Relaxed structures: amorphous Si12Te50S38

A learned potential made each cell by melting and quenching, and DFT then relaxed it at 0 K.

A cell of the glass, with its volume free (38 S, 12 Si and 50 Te atoms), relaxed in r2SCAN+rVV10:
100
Lattice="14.7562 0 0 0 14.7562 0 0 0 14.7562" pbc="T T T"
S 0.9 14.155 0.046
S 5.335 10.893 0.162
Te 13.393 7.396 0.324
Te 11.705 4.259 0.739
Te 9.171 1.085 0.849
S 7.408 2.707 0.85
Te 8.875 7.365 0.941
S 12.513 12.854 1.025
Te 5.402 8.717 1.333
S 6.292 14.033 1.296
Si 14.648 12.876 1.372
Te 2.718 8.064 1.525
S 0.715 10.915 1.479
S 8.501 11.352 1.68
Si 6.44 11.925 1.653
Te 11.267 8.55 1.757
Te 0.351 2.188 1.899
S 10.989 2.271 1.916
Te 3.991 1.993 2.275
S 8.465 5.648 2.578
Te 14.622 6.261 2.721
Te 1.996 4.166 2.902
Si 12.548 12.982 3.133
S 3.428 14.582 3.199
Si 5.474 13.965 3.288
Te 5.937 6.042 3.415
S 14.609 13.467 3.439
S 5.615 11.862 3.638
Te 12.424 4.777 3.767
S 11.104 14.288 3.964
Te 6.102 2.66 4.182
S 12.02 11.183 4.198
Te 3.004 8.819 4.65
S 6.517 0.27 4.793
S 3.658 6.497 4.847
Te 9.677 7.322 4.884
Te 0.291 8.685 5.151
Si 10.855 12.606 5.254
S 13.864 1.708 5.371
Te 10.117 2.911 5.394
S 8.829 12.136 5.693
S 6.403 8.954 5.831
Te 7.156 6.516 6.012
S 2.587 12.121 6.045
S 8.027 3.766 6.128
S 13.454 5.173 6.061
S 2.356 0.818 6.474
Si 13.258 3.213 6.785
Si 0.322 1.133 7.015
Te 4.679 4.51 7.028
Te 10.38 8.79 7.09
S 11.562 12.974 7.227
S 5.877 11.829 7.408
Si 1.979 13.675 7.377
S 11.3 2.733 7.543
Si 9.472 12.901 7.593
Te 0.017 9.687 7.685
Si 5.827 9.708 7.712
Si 3.789 11.602 7.749
S 14.678 13.947 7.838
Te 5.533 2.081 8.14
S 8.626 0.006 8.166
Te 10.671 6.268 8.212
S 14.675 2.76 8.343
S 3.766 9.545 8.306
Te 0.202 7.273 9.005
S 4.915 5.694 9.138
S 3.022 13.033 9.123
S 7.163 8.946 9.19
Te 7.395 5.784 9.337
S 9.015 11.764 9.325
S 3.579 1.892 9.47
Te 7.772 3.094 9.984
Si 8.199 13.651 9.966
S 6.194 13.622 10.521
Te 12.017 6.627 10.558
Te 11.578 13.741 10.851
Te 13.329 10.509 11.055
Te 12.388 3.102 11.173
Te 6.289 9.95 11.257
Te 3.661 3.502 11.412
Te 0.644 8.654 11.434
S 9.342 14.308 11.663
Te 4.453 8.123 12.153
Te 6.155 0.789 12.256
Te 9.801 3.444 12.275
Te 1.993 1.638 12.427
Te 9.98 6.225 12.462
Te 12.743 0.765 12.628
Te 9.346 9.864 12.753
Te 0.12 12.658 12.864
Te 6.274 6.044 13.005
Te 12.088 9.798 13.521
Te 4.012 0.018 13.669
S 7.057 3.277 13.66
Te 2.214 6.476 13.94
Te 1.634 10.605 13.989
Te 8.908 12.187 14.171
Te 14.173 3.286 14.357
Te 4.237 4.68 14.382

A cell of the glass, with its volume free (38 S, 12 Si and 50 Te atoms), relaxed in r2SCAN+rVV10:
100
Lattice="14.7315 0 0 0 14.7315 0 0 0 14.7315" pbc="T T T"
Te 7.047 12.391 0.066
Te 7.477 9.591 0.264
S 10.45 13.316 0.499
S 1.998 6.238 0.697
S 10.445 7.662 0.987
Te 0.482 14.314 1.206
Te 7.46 4.76 1.507
Te 5.267 6.511 1.464
Si 12.377 7.093 1.688
Te 1.499 2.298 1.78
Te 8.893 1.898 2.339
S 3.913 10.518 2.564
Te 3.601 13.037 2.695
Si 10.588 13.498 2.651
Te 1.547 5.268 2.808
Te 7.178 8.806 2.886
Te 1.765 9.498 2.884
S 12.471 5.431 2.997
S 13.108 8.627 3.013
Te 3.737 1.59 3.136
S 12.414 12.437 3.084
Te 6.712 13.315 3.098
S 10.888 0.799 3.212
S 9.045 12.363 3.515
Te 8.366 5.924 3.855
Te 4.029 5.678 4.07
Si 12.703 7.075 4.39
S 13.929 0.838 4.717
Te 8.911 3.471 5.129
S 2.085 8.658 5.105
Te 11.882 11.663 5.323
S 6.569 14.384 5.336
S 10.976 7.329 5.612
S 0.571 3.759 5.658
Te 3.008 0.684 5.912
S 14.151 6.853 5.911
Si 0.657 1.702 6.04
Te 5.586 8.458 5.998
S 1.159 10.201 6.249
Te 7.327 12.262 6.379
Si 13.204 0.004 6.55
Te 6.527 3.019 6.56
S 13.654 12.653 6.64
S 11.117 0.449 6.76
Te 2.491 5.003 6.789
Si 12.365 6.524 7.017
Te 8.068 9.159 7.109
Te 3.802 11.415 7.272
S 12.094 4.469 7.517
S 14.465 1.099 7.908
S 6.763 5.092 7.872
S 0.604 9.379 7.983
Te 2.114 13.444 8.049
Te 4.873 6.673 8.064
S 5.864 12.329 8.281
S 10.445 11.93 8.406
Si 10.533 14.079 8.477
Te 3.802 2.714 8.769
S 12.18 7.408 8.932
S 8.52 14.589 8.956
Te 8.59 2.262 9.095
Si 11.569 5.4 9.35
Te 2.674 9.133 9.434
Te 0.917 5.123 9.611
Te 7.986 8.173 9.684
S 9.482 5.27 9.767
S 11.913 14.262 10.119
Si 11.394 12.204 10.293
Te 5.922 9.934 10.648
Te 5.296 1.215 10.676
Te 3.707 4.832 10.677
S 12.975 10.865 10.766
Te 0.965 7.55 11.048
Te 1.794 12.939 10.965
S 12.337 4.522 11.106
S 9.669 2.202 11.407
Si 10.224 4.235 11.493
Te 1.115 1.178 11.598
Te 6.461 3.969 11.636
Te 4.43 12.396 11.556
S 10.043 11.748 11.889
S 4.896 8.208 12.136
S 10.957 8.267 12.157
Si 11.564 10.323 12.283
Te 0.806 3.968 12.559
Te 7.59 6.451 12.681
Te 3.519 1.422 12.838
S 9.633 5.169 13.303
Te 0.76 12.351 13.689
S 6.072 3.197 13.882
Te 1.407 9.626 13.951
Si 11.71 8.286 14.129
Te 4.255 9.343 14.212
S 12.264 10.349 14.284
Te 13.486 3.378 14.427
Te 9.478 0.684 14.477
Te 12.94 0.711 14.625
Te 3.882 4.644 14.553
S 13.403 7.03 14.555
Te 4.35 13.044 14.641

A cell of the glass, with its volume free (38 S, 12 Si and 50 Te atoms), relaxed in r2SCAN+rVV10:
100
Lattice="14.6644 0 0 0 14.6644 0 0 0 14.6644" pbc="T T T"
S 11.307 13.973 0.01
Te 2.29 14.402 0.04
Te 10.92 5.725 0.332
Te 13.943 14.313 0.279
Te 2.874 2.354 0.904
Te 0.614 5.02 0.95
Te 4.506 9.963 1.036
Te 9.87 9.643 1.208
Te 12.534 10.205 1.59
S 8.337 13.585 1.703
S 6.95 2.338 1.761
S 6.646 9.181 1.771
Si 10.381 14.257 1.829
Te 8.438 5.603 1.893
Te 3.792 5.833 2.165
Te 4.746 12.483 2.244
S 10.428 1.64 2.475
Te 4.869 1.403 2.571
S 0.47 11.803 2.843
Te 11.841 5.203 2.928
Te 14.463 14.36 2.941
S 13.902 2.478 3.018
Te 14.349 6.55 3.169
Te 2.455 8.1 3.394
S 10.956 13.037 3.531
Te 6.051 5.991 3.706
Si 8.824 13.103 3.723
Te 10.46 7.482 4.037
S 7.918 11.294 4.281
Si 9.975 1.372 4.542
S 0.76 11.378 4.813
Te 5.211 3.32 4.913
S 8.309 0.099 5.006
Si 14.472 2.885 4.956
Te 12.804 8.678 5.038
Te 4.882 11.993 4.981
S 1.665 3.944 5.174
S 9.641 3.332 5.352
Te 3.896 8.582 5.616
Te 2.399 13.055 5.589
S 11.696 0.867 5.725
S 3.942 1.3 6.06
S 13.072 4.142 6.065
Te 9.55 10.591 6.053
S 0.338 1.161 6.153
Si 2.126 2.298 6.447
Si 11.432 2.847 6.449
Te 7.509 6.283 6.868
Te 12.918 12.428 6.887
S 3.326 6.568 6.96
S 1.365 6.699 7.392
Te 5.884 4.144 7.684
Te 12.084 9.461 7.726
S 7.332 2.203 7.843
S 6.005 10.896 7.75
Te 8.136 11.872 8.102
S 2.462 2.832 8.523
S 10.887 2.995 8.52
S 11.332 13.325 8.463
Te 0.498 12.471 8.593
Te 11.045 6.944 8.731
Te 2.733 10.103 8.78
Te 8.022 7.738 9.101
S 14.036 4.545 9.538
Te 1.205 8.028 9.471
S 13.961 1.323 9.585
Si 0.721 2.892 9.718
Te 5.422 9.032 9.671
Si 12.603 2.971 9.803
Si 7.306 2.134 9.979
Te 11.153 11.469 10.134
S 8.048 4.055 10.512
S 5.361 1.614 10.679
S 8.431 0.518 10.764
Te 4.584 6.544 10.845
Te 13.767 12.119 11.071
S 6.09 12.753 11.06
Te 12.253 6.874 11.203
Si 6.501 0.067 11.623
S 11.547 2.907 11.644
S 1.745 3.021 11.621
Te 2.468 14.126 11.925
Te 8.196 9.413 12.128
Te 11.149 9.15 12.414
Si 7.965 4.202 12.645
Te 2.713 11.516 12.648
S 8.87 6.084 12.832
S 0.367 2.204 12.918
Te 5.455 11.539 13.216
Te 0.308 6.426 13.257
Te 13.1 3.641 13.438
S 5.982 3.893 13.414
Te 4.08 7.09 13.466
S 1.923 8.264 13.575
S 8.957 2.621 13.711
Te 9.171 11.425 13.742
S 6.296 0.244 13.769
Te 13.592 10.453 13.761
Si 6.965 2.203 14.292
Te 7.482 7.553 14.644

A cell of the glass, with its volume free (38 S, 12 Si and 50 Te atoms), relaxed in r2SCAN+rVV10:
100
Lattice="14.6369 0 0 0 14.6369 0 0 0 14.6369" pbc="T T T"
Te 0.687 7.646 0.027
Si 12.831 0.123 0.084
Te 13.756 10.127 0.173
Te 10.268 11.849 0.243
Te 6.032 12.022 0.207
Te 0.841 2.656 0.589
Te 10.763 7.15 0.624
S 11.754 1.849 0.813
Te 13.457 5.478 0.782
Te 2.486 13.448 0.898
Te 4.93 7.745 0.997
Te 5.203 3.781 1.574
Te 9.292 13.805 1.94
Te 6.595 1.409 1.968
Te 8.368 9.862 1.958
S 13.251 13.876 2.038
Te 2.486 1.171 2.281
S 2.011 4.3 2.385
Si 12.389 1.059 2.688
S 1.661 12.27 2.849
Te 3.369 10.574 2.889
Te 1.325 8.083 3.084
Te 10.596 8.514 3.092
Te 0.12 5.429 3.374
S 10.865 4.551 3.556
S 13.76 2.384 3.654
Te 5.135 5.475 3.751
S 9.813 12.484 3.901
S 7.377 6.397 4.015
S 8.164 11.284 3.988
S 4.855 13.899 3.973
S 10.903 1.118 4.234
Si 11.92 2.981 4.559
Te 12.938 11.227 4.663
S 12.726 7.132 4.97
Te 4.892 11.143 5.187
S 8.406 3.206 5.408
Si 11.386 5.592 5.362
Si 5.629 0.127 5.663
S 5.076 2.227 5.674
Si 8.038 5.271 5.726
S 0.372 11.323 5.921
S 7.774 14.542 5.948
Te 1.981 5.371 6.031
Te 4.773 8.517 6.136
Te 0.97 7.912 6.218
Te 11.443 9.693 6.335
S 12.29 3.912 6.412
S 14.091 0.184 6.462
S 9.715 6.388 6.46
Si 6.746 3.002 6.752
S 6.48 5.094 7.194
Te 7.714 10.319 7.21
Si 0.135 12.958 7.275
S 2.807 8.846 7.492
Te 10.025 11.76 7.526
S 5.088 13.985 7.594
S 10.791 0.589 7.882
S 2.123 13.002 7.929
Si 7.084 14.616 7.977
Si 12.856 0.132 8.197
S 7.181 2.047 8.602
S 13.243 12.735 8.772
S 3.107 3.333 8.879
Te 1.217 5.02 9.093
S 10.51 3.923 9.191
Si 11.161 1.925 9.503
Te 12.836 7.237 9.514
S 7.977 13.473 9.485
Te 2.042 0.078 9.704
S 13.271 1.606 9.681
Te 4.625 6.829 9.839
Te 7.367 10.092 9.97
Te 7.262 7.373 10.334
S 4.125 3.408 10.601
Te 4.272 11.591 10.768
Te 0.204 8.497 10.853
Te 5.929 13.983 11.197
S 10.149 1.508 11.343
Si 9.982 3.642 11.254
Te 10.753 10.153 11.325
S 8.061 4.399 11.741
Te 11.094 6.848 11.651
Te 1.982 12.806 11.71
Te 0.785 4.394 11.806
S 3.396 7.462 11.808
Te 13.304 10.67 12.004
Te 2.856 2.037 12.271
Te 6.645 2.411 12.481
S 11.494 4.51 12.466
Te 7.938 12.703 13.014
S 4.63 0.456 13.158
Te 2.837 5.616 13.35
Te 4.958 9.742 13.514
S 11.745 13.462 13.453
S 14.507 0.763 13.637
Te 8.637 8.249 13.698
Te 2.084 10.274 14.107
Te 6.854 6.233 14.334
Te 8.401 2.009 14.616

A cell of the glass, with its volume free (38 S, 12 Si and 50 Te atoms), relaxed in r2SCAN+rVV10:
100
Lattice="14.7211 0 0 0 14.7211 0 0 0 14.7211" pbc="T T T"
S 1.62 5.046 0.095
Te 0.434 8.608 0.235
S 12.359 11.686 0.341
S 4.638 3.584 0.431
S 6.552 9.775 0.386
Si 5.618 5.403 0.963
S 7.537 1.639 1.081
Te 10.968 0.874 1.222
S 4.357 7.091 1.211
Te 12.509 7.273 1.272
Te 13.907 0.267 1.454
S 6.278 12.986 1.706
Si 5.97 2.832 1.905
Te 10.29 5.531 2.037
Te 0.58 11.503 2.142
Te 2.037 13.983 2.149
Si 6.821 0.189 2.461
S 6.603 4.697 2.725
Te 13.341 4.53 2.759
S 9.251 11.034 2.93
Te 2.637 9.924 3.138
S 0.891 3.538 3.23
S 5.205 1.376 3.281
Si 7.585 12.321 3.27
Te 12.687 9.94 3.709
S 7.762 7.903 3.866
S 8.277 14.254 3.875
S 9.6 2.872 4.344
S 1.916 4.892 4.4
Si 8.278 9.864 4.472
Te 9.902 6.656 4.565
S 6.559 11.106 4.713
Te 13.916 12.334 4.722
Te 1.46 0.077 4.802
Te 14.294 8.315 5.359
Te 11.681 2.452 5.482
Te 12.697 5.06 5.503
Te 3.694 13.386 5.643
Te 2.895 10.744 5.767
Te 8.274 4.285 5.883
S 3.324 7.576 6.088
Te 3.047 3.608 6.168
S 9.499 9.552 6.216
Te 7.054 1.566 6.459
Te 5.481 7.721 7.037
S 8.865 12.815 6.965
Te 12.647 13.298 7.055
S 12.828 8.849 7.217
Te 1.248 6.858 7.73
S 9.026 1.352 7.84
S 1.301 3.217 7.758
Si 9.108 10.884 7.827
Te 1.484 0.648 8.01
Te 4.987 1.56 8.354
Te 6.16 5.079 8.358
S 1.514 12.686 8.553
Te 14.107 11.676 8.685
Si 8.86 14.12 8.651
Te 13.308 7.039 8.919
Te 3.641 10.246 9.24
S 7.559 10.32 9.173
S 10.76 10.618 9.151
S 4.877 8.15 9.338
Te 12.787 2.881 9.357
Te 1.296 8.802 9.744
Te 10.083 4.962 9.883
Te 7.97 6.703 9.863
S 7.182 13.794 9.908
Te 14.195 0.672 10.024
S 10.431 14.037 10.08
Te 6.698 2.864 10.33
Si 9.205 10.193 10.564
Te 14.385 4.702 10.824
Te 2.938 2.386 11.249
Si 8.743 13.584 11.348
Te 3.819 4.987 11.413
Te 9.298 2.887 11.566
S 9.485 8.435 11.651
S 2.253 12.95 11.694
Te 12.229 8.937 12.083
S 8.923 11.601 12.155
S 5.558 12.122 12.434
Te 5.117 1.133 12.455
S 4.797 8.602 12.684
Te 1.812 6.331 12.801
S 14.584 9.539 12.822
Te 0.171 12.638 12.915
S 8.44 0.069 13.024
Te 12.88 5.751 13.049
Si 3.701 12.853 13.259
Te 14.528 0.648 13.491
Si 5.106 10.473 13.679
Te 11.156 3.124 14.22
S 6.984 6.221 14.238
Te 10.411 13.438 14.262
S 3.925 14.683 14.303
Te 14.212 3.76 14.518
Si 5.718 7.908 14.48
Te 11.151 9.718 14.572
S 3.32 11.215 14.579

A cell of the glass, with its volume free (38 S, 12 Si and 50 Te atoms), relaxed in r2SCAN+rVV10:
100
Lattice="14.638 0 0 0 14.638 0 0 0 14.638" pbc="T T T"
Te 9.047 10.126 0.345
S 1.011 0.155 0.568
S 1.516 7.76 0.633
S 1.42 11.223 0.631
Te 9.625 1.74 0.878
S 12.67 7.607 0.922
S 6.804 13.307 0.933
Te 13.727 11.81 1.003
Te 7.258 3.259 1.061
S 10.155 12.351 1.122
Te 4.355 5.01 1.384
Te 14.509 4.437 1.915
S 4.203 0.303 2.221
Si 8.518 13.138 2.191
Te 12.785 0.779 2.332
Te 11.875 5.066 2.447
Te 4.813 10.37 2.481
Te 2.24 1.358 2.62
S 7.909 5.121 2.564
S 8.79 0.399 2.998
Te 2.127 10.846 3.231
Te 13.428 8.27 3.475
Te 10.977 9.64 3.48
Te 11.127 2.634 3.727
Te 5.45 7.943 3.655
Te 13.675 11.684 3.758
Te 4.022 4.296 4.088
Te 8.111 11.734 4.292
Te 5.551 12.705 4.426
S 0.243 3.685 4.727
Te 7.063 4.622 4.791
S 1.272 7.014 4.802
Te 9.428 7.77 4.771
Te 13.505 14.343 4.79
Te 1.75 0.208 5.285
Te 6.604 0.411 5.689
Te 4.294 1.746 5.874
Si 0.637 5.377 5.927
Te 12.911 2.598 6.013
Te 9.677 4.631 6.075
Te 14.403 8.839 6.222
Te 5.994 8.856 6.198
Te 2.039 10.635 6.254
S 13.56 5.787 7.203
Te 10.743 8.175 7.229
Te 13.385 11.372 7.339
Te 3.569 8.575 7.368
S 11.142 1.086 7.498
S 2.008 4.913 7.549
Te 10.648 10.896 7.505
S 4.522 12.523 7.973
Te 8.6 2.946 8.078
Te 5.995 3.904 8.206
S 14.445 1.006 8.378
Si 0.45 5.81 8.688
S 7.647 13.283 9.045
Te 8.344 7.019 9.091
Si 12.406 0.918 9.156
S 0.798 7.795 9.434
S 2.985 0.763 9.546
Si 5.966 12.034 9.512
S 6.634 10.062 9.594
Si 3.443 13.305 9.617
S 1.435 12.567 9.673
Si 1.001 0.029 9.855
S 12.142 13.618 9.98
Te 5.827 6.081 10.22
Te 9.873 5.143 10.278
S 0.044 4.827 10.521
S 12.198 2.477 10.629
S 8.833 12.725 10.661
Te 10.601 9.164 10.994
S 3.656 9.437 10.956
S 4.825 12.829 11.179
Si 0.702 6.718 11.284
S 9.111 1.24 11.408
Te 5.341 2.442 11.423
S 0.261 0.461 11.787
Si 13.191 13.788 11.833
Te 5.888 8.924 11.947
S 8.422 14.075 12.134
S 2.552 6.289 12.218
Si 11.046 1.704 12.279
S 13.765 11.811 12.314
Te 6.655 4.688 12.537
S 13.997 7.844 12.475
S 2.401 9.825 12.519
Te 10.641 6.852 12.577
Te 11.449 10.905 12.94
S 11.931 0.022 13.315
Si 2.762 7.956 13.544
S 10.858 3.281 13.627
Te 4.86 1.346 13.927
Te 6.815 11.464 13.909
Te 8.296 7.242 13.968
S 14.321 4.871 14.133
S 4.771 7.975 14.131
Si 14.329 6.974 14.419
Te 2.565 13.323 14.373
Te 2.912 3.228 14.546
